Relaxed point defects in MgTiO3 (R-3)

Each is one defect in a periodic cell, named by the atoms that it adds and removes. Nearby atoms may have rearranged, and its site needn't be the most stable one. Unless it was free, the lattice is the bulk crystal's, which may come from another functional.

Sb in place of one Ti atom (Mg16O48SbTi15, charge +1), loosely relaxed in r2SCAN:
80
Lattice="-5.0537 -8.7533 0 -10.1075 0 0 -5.0537 -2.9178 -9.2528" pbc="T T T"
Ti -15.16 -8.754 -8.946
Ti -10.104 -8.751 -8.942
Ti -12.631 -4.38 -8.941
Ti -7.583 -4.376 -8.942
O -14.172 -10.121 -8.136
O -9.118 -10.121 -8.132
O -16.839 -8.925 -8.137
O -11.782 -8.924 -8.127
O -14.472 -7.213 -8.137
O -9.405 -7.209 -8.148
O -11.649 -5.757 -8.146
O -6.593 -5.741 -8.126
O -14.315 -4.549 -8.134
O -9.268 -4.538 -8.148
O -11.946 -2.84 -8.127
O -6.891 -2.835 -8.134
Mg -12.639 -7.296 -7.251
Mg -7.577 -7.297 -7.253
Mg -10.107 -2.913 -7.252
Mg -5.053 -2.918 -7.319
Mg -17.689 -10.209 -6.651
Mg -12.633 -10.214 -6.651
Mg -15.157 -5.832 -6.65
Mg -10.107 -5.834 -6.696
O -11.087 -7.366 -5.759
O -8.289 -5.917 -5.758
O -10.945 -4.22 -5.759
O -15.859 -10.295 -5.729
O -10.801 -10.303 -5.702
O -13.473 -8.588 -5.73
O -8.416 -8.575 -5.745
O -16.148 -7.373 -5.731
O -13.325 -5.929 -5.745
O -5.894 -4.202 -5.704
O -13.629 -3 -5.707
O -8.58 -2.999 -5.747
Ti -15.16 -8.75 -4.932
Ti -10.08 -8.65 -4.923
Ti -12.563 -4.448 -4.923
Ti -7.684 -4.401 -4.922
Sb -5.05 -2.919 -4.386
Ti -12.659 -7.328 -4.32
Ti -7.539 -7.302 -4.32
Ti -10.12 -2.881 -4.32
O -11.646 -8.665 -3.518
O -6.586 -8.667 -3.507
O -14.319 -7.468 -3.507
O -9.268 -7.462 -3.536
O -6.89 -5.752 -3.52
O -11.936 -5.749 -3.537
O -9.119 -4.294 -3.534
O -4.071 -4.334 -3.494
O -11.788 -3.088 -3.521
O -6.766 -3.061 -3.493
O -9.417 -1.371 -3.508
O -4.321 -1.359 -3.496
Mg -5.063 -5.852 -2.584
Mg -10.108 -5.835 -2.595
Mg -2.509 -1.458 -2.585
Mg -7.591 -1.444 -2.584
Mg -15.16 -8.752 -1.999
Mg -10.101 -8.764 -2.005
Mg -12.646 -4.374 -2.005
Mg -7.571 -4.364 -2.004
O -13.33 -8.835 -1.109
O -8.271 -8.827 -1.112
O -10.948 -7.131 -1.119
O -5.895 -7.127 -1.109
O -13.616 -5.926 -1.112
O -8.564 -5.914 -1.121
O -10.807 -4.457 -1.119
O -5.747 -4.458 -1.114
O -8.432 -2.749 -1.112
O -3.37 -2.748 -1.115
O -11.095 -1.541 -1.111
O -6.042 -1.543 -1.116
Ti -12.629 -7.293 -0.308
Ti -7.582 -7.287 -0.307
Ti -10.11 -2.919 -0.308
Ti -5.053 -2.915 -0.317

Sb in place of one Ti atom (Mg16O48SbTi15, atomic moments summing to 0.9 μB), loosely relaxed in r2SCAN:
80
Lattice="-5.0537 -8.7533 0 -10.1075 0 0 -5.0537 -2.9178 -9.2528" pbc="T T T"
Ti -15.171 -8.756 -8.94
Ti -10.118 -8.748 -8.94
Ti -12.638 -4.376 -8.942
Ti -7.589 -4.383 -8.942
O -14.182 -10.13 -8.138
O -9.128 -10.122 -8.137
O -16.852 -8.925 -8.134
O -11.795 -8.923 -8.125
O -14.477 -7.215 -8.142
O -9.414 -7.209 -8.141
O -11.658 -5.756 -8.143
O -6.605 -5.747 -8.125
O -14.326 -4.55 -8.144
O -9.276 -4.537 -8.146
O -11.955 -2.839 -8.123
O -6.892 -2.839 -8.139
Mg -5.055 -2.919 -7.308
Mg -12.657 -7.295 -7.229
Mg -7.588 -7.304 -7.231
Mg -10.118 -2.912 -7.231
Mg -10.116 -5.833 -6.681
Mg -17.707 -10.212 -6.632
Mg -12.638 -10.218 -6.647
Mg -15.178 -5.84 -6.644
O -11.112 -7.344 -5.752
O -13.38 -5.953 -5.757
O -8.298 -5.921 -5.756
O -15.88 -10.293 -5.731
O -10.81 -10.304 -5.724
O -13.486 -8.614 -5.745
O -8.428 -8.581 -5.736
O -16.162 -7.379 -5.736
O -10.916 -4.218 -5.743
O -5.911 -4.213 -5.714
O -13.648 -3.003 -5.735
O -8.577 -2.992 -5.746
Ti -15.146 -8.755 -4.928
Ti -10.11 -8.647 -4.894
Ti -12.553 -4.484 -4.899
Ti -7.702 -4.401 -4.908
Sb -5.048 -2.923 -4.409
Ti -12.659 -7.277 -4.337
Ti -7.544 -7.307 -4.322
Ti -10.145 -2.885 -4.331
O -11.633 -8.68 -3.529
O -6.597 -8.673 -3.495
O -14.336 -7.461 -3.507
O -9.268 -7.449 -3.523
O -6.889 -5.756 -3.509
O -11.939 -5.749 -3.458
O -9.111 -4.288 -3.505
O -4.076 -4.337 -3.487
O -11.799 -3.076 -3.509
O -6.767 -3.06 -3.493
O -9.417 -1.366 -3.506
O -4.322 -1.361 -3.492
Mg -5.066 -5.855 -2.59
Mg -10.107 -5.83 -2.586
Mg -2.514 -1.456 -2.588
Mg -7.594 -1.434 -2.603
Mg -15.165 -8.75 -2.018
Mg -10.119 -8.757 -2.013
Mg -12.641 -4.373 -2.009
Mg -7.579 -4.371 -2.01
O -13.338 -8.832 -1.106
O -8.286 -8.83 -1.111
O -10.953 -7.132 -1.103
O -5.904 -7.13 -1.1
O -13.628 -5.919 -1.104
O -8.569 -5.916 -1.109
O -10.811 -4.458 -1.105
O -5.759 -4.459 -1.105
O -3.374 -2.751 -1.105
O -8.433 -2.748 -1.114
O -11.098 -1.54 -1.103
O -6.047 -1.54 -1.107
Ti -12.642 -7.288 -0.304
Ti -7.593 -7.295 -0.304
Ti -10.108 -2.918 -0.306
Ti -5.062 -2.915 -0.309

Sb in place of one Ti atom (Mg38O114SbTi37, charge -1), relaxed in r2SCAN:
190
Lattice="-12.6344 1.4589 4.6264 -7.5806 -10.2122 -4.6264 5.0537 -11.6711 4.6264" pbc="T T T"
O -6.745 -11.835 -3.51
O -9.405 -10.126 -3.51
O -6.595 -8.676 -3.51
Mg -7.582 -10.212 -2.571
Mg -7.576 -13.135 -2.012
Mg -10.116 -8.755 -2.012
Mg -5.053 -8.746 -2.013
O -5.895 -15.908 -1.116
O -8.56 -14.673 -1.107
O -3.499 -14.711 -1.129
O -10.843 -13.254 -1.094
O -5.726 -13.259 -1.148
O -13.52 -11.499 -1.129
O -8.486 -11.531 -1.133
O -3.317 -11.516 -1.094
O -11.149 -10.296 -1.148
O -5.987 -10.336 -1.134
O -13.358 -8.826 -1.116
O -8.272 -8.77 -1.133
O -3.23 -8.829 -1.107
O -10.956 -7.135 -1.107
O -5.871 -7.082 -1.148
O -8.585 -5.867 -1.094
O -3.493 -5.904 -1.117
O -5.727 -4.426 -1.129
Ti -2.519 -16.07 -0.306
Ti -7.57 -16.044 -0.3
Ti -15.186 -11.668 -0.306
Ti -5.048 -11.731 -0.312
Ti -10.164 -11.647 -0.312
Ti -12.638 -7.306 -0.3
Ti -7.533 -7.258 -0.311
Ti -2.537 -7.287 -0.3
Ti -5.04 -2.898 -0.306
Ti -2.526 -18.975 0.312
Ti -10.109 -14.573 0.314
Ti -5.022 -14.611 0.31
Ti -17.699 -10.209 0.312
Ti -12.671 -10.229 0.31
Ti -2.542 -10.22 0.314
Ti -10.095 -5.843 0.314
Ti -5.051 -5.796 0.309
Ti -2.521 -1.452 0.312
Sb -7.583 -10.212 0.463
O -6.597 -20.341 1.109
O -4.21 -19.131 1.113
O -6.88 -17.441 1.125
O -1.821 -17.441 1.113
O -9.117 -15.965 1.116
O -4.051 -15.994 1.11
O -11.789 -14.777 1.131
O -6.713 -14.798 1.121
O -1.665 -14.777 1.119
O -14.493 -13.054 1.119
O -9.41 -13.05 1.122
O -4.225 -13.134 1.084
O -6.401 -11.869 1.108
O -11.79 -11.657 1.083
O -16.722 -11.586 1.114
O -1.524 -11.573 1.132
O -14.355 -10.378 1.11
O -9.606 -10.405 1.109
O -4.21 -10.376 1.122
O -16.991 -8.673 1.112
O -11.988 -8.671 1.121
O -1.832 -8.665 1.115
O -6.738 -8.362 1.109
O -14.193 -7.206 1.125
O -9.126 -7.21 1.123
O -4.044 -7.167 1.121
O -16.846 -6 1.108
O -11.797 -6.006 1.116
O -1.673 -5.99 1.125
O -6.73 -5.845 1.083
O -9.432 -4.286 1.131
O -4.339 -4.264 1.11
O 0.698 -4.295 1.109
O -6.587 -2.806 1.12
O -1.544 -2.833 1.113
O -4.202 -1.609 1.113
Mg -10.104 -17.504 2.022
Mg -5.047 -17.51 2.038
Mg 0.014 -17.499 2.019
Mg -12.673 -13.171 2.03
Mg -7.571 -13.193 2.029
Mg -17.691 -13.147 2.019
Mg -2.473 -13.142 2.03
Mg -15.169 -8.759 2.038
Mg -0.006 -8.751 2.022
Mg -10.17 -8.731 2.029
Mg -5.006 -8.712 2.028
Mg -12.636 -4.382 2.022
Mg -2.529 -4.368 2.038
Mg -7.599 -4.324 2.03
Mg -5.069 0.01 2.019
Mg -10.12 -20.421 2.602
Mg -12.633 -16.063 2.612
Mg -7.581 -16.069 2.609
Mg -2.521 -16.048 2.612
Mg -15.166 -11.677 2.612
Mg -10.154 -11.679 2.596
Mg -5.025 -11.706 2.595
Mg 0.011 -11.661 2.612
Mg -12.654 -7.284 2.609
Mg -7.567 -7.251 2.597
Mg -2.51 -7.283 2.609
Mg 2.529 -7.305 2.602
Mg -15.154 -2.91 2.602
Mg -10.123 -2.912 2.612
Mg -5.058 -2.912 2.612
O -10.957 -18.798 3.51
O -13.622 -17.602 3.512
O -8.573 -17.597 3.52
O -15.855 -16.145 3.51
O -10.804 -16.129 3.515
O -5.764 -16.125 3.522
O -13.472 -14.44 3.516
O -8.419 -14.434 3.517
O -3.361 -14.423 3.528
O 1.693 -14.411 3.51
O -11.097 -13.223 3.512
O -6.027 -13.228 3.54
O -0.975 -13.199 3.516
O -13.339 -11.762 3.528
O -3.217 -11.751 3.513
O -8.274 -11.748 3.478
O 1.838 -11.748 3.513
O -10.971 -10.05 3.54
O -5.905 -10.044 3.478
O -0.846 -10.044 3.515
O -13.612 -8.83 3.521
O -8.566 -8.844 3.478
O -3.507 -8.826 3.516
O 1.541 -8.842 3.51
O -10.82 -7.376 3.517
O -5.747 -7.358 3.54
O -0.691 -7.378 3.52
O -13.482 -5.662 3.52
O -8.431 -5.662 3.512
O -3.37 -5.681 3.521
O -11.095 -4.463 3.515
O -6.045 -4.451 3.528
O -13.33 -2.996 3.511
O -8.298 -2.997 3.516
O -10.961 -1.287 3.512
O -8.584 -0.081 3.51
Ti -12.634 -18.971 4.323
Ti -10.106 -14.592 4.319
Ti -5.047 -14.604 4.33
Ti -12.653 -10.211 4.33
Ti -7.582 -10.212 4.291
Ti -2.527 -10.208 4.32
Ti 2.53 -10.208 4.323
Ti -10.113 -5.836 4.32
Ti -5.046 -5.821 4.33
Ti -12.641 -1.457 4.323
Ti -10.107 -17.508 4.936
Ti -12.627 -13.131 4.936
Ti -7.571 -13.132 4.928
Ti -2.531 -13.122 4.936
Ti -10.116 -8.761 4.928
Ti -0.001 -8.751 4.936
Ti -5.058 -8.743 4.928
Ti -12.638 -4.378 4.936
Ti -7.587 -4.383 4.936
O -9.407 -15.965 5.738
O -11.636 -14.504 5.738
O -9.259 -13.289 5.731
O -4.207 -13.292 5.749
O -11.937 -11.594 5.749
O -6.883 -11.585 5.726
O -1.838 -11.577 5.738
O -9.12 -10.13 5.727
O -4.078 -10.126 5.731
O -6.742 -8.92 5.726
O -1.687 -8.917 5.738
O -9.408 -7.221 5.731
O -11.651 -5.755 5.738
O -6.601 -5.749 5.749
O -9.271 -4.555 5.738
O -6.603 -14.5 5.754
O -11.784 -8.916 5.754
O -4.358 -7.221 5.753
Mg -10.104 -11.669 6.646
Mg -5.06 -11.668 6.646
Mg -7.582 -7.3 6.647
Mg -7.582 -10.212 7.22
O -8.563 -11.752 8.136
O -5.758 -10.292 8.136
O -8.424 -8.592 8.136
